Relaxed surfaces of ScCu2Al (Fm-3m)

Miller indices refer to the conventional cell with roughly a = 6.2 Å. A slab's termination, or an adsorbate's site, needn't be the most stable one. Unless it was free, the lattice is the bulk crystal's, which may come from another functional.

A (111) slab (3 Al, 6 Cu and 3 Sc atoms), relaxed in r2SCAN with the first 6 atoms held:
12
Lattice="4.3551 0 0 -2.1775 3.7716 0 0 0 24.6788" pbc="T T F"
Cu 0 0 6.346
Cu 2.178 1.257 7.071
Al 0 2.514 7.086
Sc 0 0 8.782
Cu 0 2.514 9.756
Al 2.178 1.257 10.645
Cu 0 0 11.455
Sc 0 2.514 12.398
Cu 2.178 1.257 13.35
Al 0 0 14.195
Cu 0 2.514 15.053
Sc 2.178 1.257 15.964

A (111) slab with H2O added as an adsorbate (9 Al, 18 Cu, 2 H, 1 O and 9 Sc atoms), relaxed in r2SCAN with the first 18 atoms held:
39
Lattice="0 7.5432 0 -6.5326 3.7716 0 0 0 24.6788" pbc="T T F"
Cu 0 0 6.346
Cu -2.178 3.772 6.346
Cu -4.355 7.543 6.346
Cu -2.178 1.257 7.071
Al -4.355 2.514 7.086
Al 0 2.514 7.086
Cu -4.355 5.029 7.071
Cu 0 5.029 7.071
Al -2.178 6.286 7.086
Sc 0 0 8.782
Sc -2.178 3.772 8.782
Sc -4.355 7.543 8.782
Cu -4.355 2.514 9.756
Cu 0 2.514 9.756
Cu -2.178 6.286 9.756
Al -2.178 1.257 10.645
Al -4.355 5.029 10.645
Al 0 5.029 10.645
Cu 0 0.003 11.462
Cu -2.175 3.771 11.462
Cu -4.357 7.54 11.466
Sc -4.355 2.516 12.392
Sc -0.001 2.513 12.405
Sc -2.175 6.285 12.396
Cu -4.353 5.035 13.345
Cu -6.526 8.798 13.337
Cu -2.183 8.798 13.337
Al 0 0.006 14.19
Al -2.175 3.77 14.184
Al -4.36 7.539 14.196
Cu -2.193 6.296 15.046
Cu -4.359 10.041 15.037
Cu -6.53 6.298 15.08
Sc -2.179 1.272 15.949
Sc -0.025 5.057 15.949
Sc -4.34 4.995 16.011
H -5.686 6.085 17.635
O -4.894 5.64 18.062
H -4.295 6.365 18.299

A (111) slab with H2O added as an adsorbate (9 Al, 18 Cu, 2 H, 1 O and 9 Sc atoms), relaxed in r2SCAN with the first 18 atoms held:
39
Lattice="0 7.5432 0 -6.5326 3.7716 0 0 0 24.6788" pbc="T T F"
Sc -2.178 1.257 6.197
Sc -4.355 5.029 6.197
Sc 0 5.029 6.197
Cu -4.355 2.514 7.099
Cu 0 2.514 7.099
Cu -2.178 6.286 7.099
Al 0 0 7.955
Al -2.178 3.772 7.955
Al -4.355 7.543 7.955
Cu -2.178 1.257 8.822
Cu -4.355 5.029 8.822
Cu 0 5.029 8.822
Sc -4.355 2.514 9.756
Sc 0 2.514 9.756
Sc -2.178 6.286 9.756
Cu 0 0 10.645
Cu -2.178 3.772 10.645
Cu -4.355 7.543 10.645
Al -2.176 1.258 11.52
Al -4.357 5.029 11.52
Al -6.532 8.804 11.52
Cu -4.357 2.518 12.354
Cu -6.532 6.29 12.354
Cu -2.177 6.287 12.355
Sc -0.006 0.007 13.385
Sc -2.175 3.774 13.365
Sc -4.352 7.542 13.365
Al -4.359 2.52 15.045
Cu -2.181 1.263 15.076
Cu -4.349 5.035 15.076
Cu 0.001 5.025 15.067
Al -6.532 6.28 15.07
Al -2.169 6.293 15.07
Cu -2.179 3.774 15.804
Cu -4.355 7.55 15.804
Cu -0.005 0.009 15.879
O -6.264 11.117 18.042
H -5.356 3.884 18.145
H -6.205 10.156 18.102

A (111) slab with NH3 added as an adsorbate (9 Al, 18 Cu, 3 H, 1 N and 9 Sc atoms), relaxed in r2SCAN with the first 18 atoms held:
40
Lattice="0 7.5432 0 -6.5326 3.7716 0 0 0 24.6788" pbc="T T F"
Cu 0 0 6.346
Cu -2.178 3.772 6.346
Cu -4.355 7.543 6.346
Cu -2.178 1.257 7.071
Al -4.355 2.514 7.086
Al 0 2.514 7.086
Cu -4.355 5.029 7.071
Cu 0 5.029 7.071
Al -2.178 6.286 7.086
Sc 0 0 8.782
Sc -2.178 3.772 8.782
Sc -4.355 7.543 8.782
Cu -4.355 2.514 9.756
Cu 0 2.514 9.756
Cu -2.178 6.286 9.756
Al -2.178 1.257 10.645
Al -4.355 5.029 10.645
Al 0 5.029 10.645
Cu -0.001 0 11.464
Cu -2.177 3.77 11.464
Cu -4.354 7.544 11.464
Sc -4.355 2.515 12.4
Sc -6.532 6.286 12.4
Sc -2.178 6.285 12.4
Cu -2.178 1.257 13.346
Cu -4.355 5.029 13.336
Cu 0.001 5.029 13.333
Al -0.002 0.001 14.19
Al -2.177 3.769 14.19
Al -4.353 7.544 14.19
Cu -4.356 2.515 15.051
Cu -6.53 6.287 15.052
Cu -2.178 6.284 15.052
Sc 0 5.029 15.948
Sc -2.177 1.257 16.015
Sc -4.355 5.029 15.952
N -2.193 1.27 18.315
H -2.047 2.214 18.658
H -1.46 8.216 18.684
H -3.089 8.479 18.656

A (111) slab with NH3 added as an adsorbate (9 Al, 18 Cu, 3 H, 1 N and 9 Sc atoms), relaxed in r2SCAN with the first 18 atoms held:
40
Lattice="0 7.5432 0 -6.5326 3.7716 0 0 0 24.6788" pbc="T T F"
Sc -2.178 1.257 6.197
Sc -4.355 5.029 6.197
Sc 0 5.029 6.197
Cu -4.355 2.514 7.099
Cu 0 2.514 7.099
Cu -2.178 6.286 7.099
Al 0 0 7.955
Al -2.178 3.772 7.955
Al -4.355 7.543 7.955
Cu -2.178 1.257 8.822
Cu -4.355 5.029 8.822
Cu 0 5.029 8.822
Sc -4.355 2.514 9.756
Sc 0 2.514 9.756
Sc -2.178 6.286 9.756
Cu 0 0 10.645
Cu -2.178 3.772 10.645
Cu -4.355 7.543 10.645
Al -2.175 1.256 11.52
Al -4.358 5.027 11.52
Al 0 5.032 11.52
Cu -4.354 2.514 12.354
Cu 0 2.515 12.354
Cu -2.178 6.286 12.354
Sc 0 0 13.389
Sc -2.178 3.772 13.364
Sc -4.355 7.543 13.364
Cu -2.187 1.263 15.069
Al -4.367 2.521 15.06
Al 0 2.5 15.06
Cu -4.345 5.035 15.069
Cu 0 5.017 15.069
Al -2.165 6.293 15.06
Cu -2.178 3.772 15.804
Cu -4.355 7.543 15.804
Cu 0 0 15.916
N 0 0 18.006
H -0.822 0.475 18.361
H -5.71 4.246 18.361
H 0 6.594 18.361
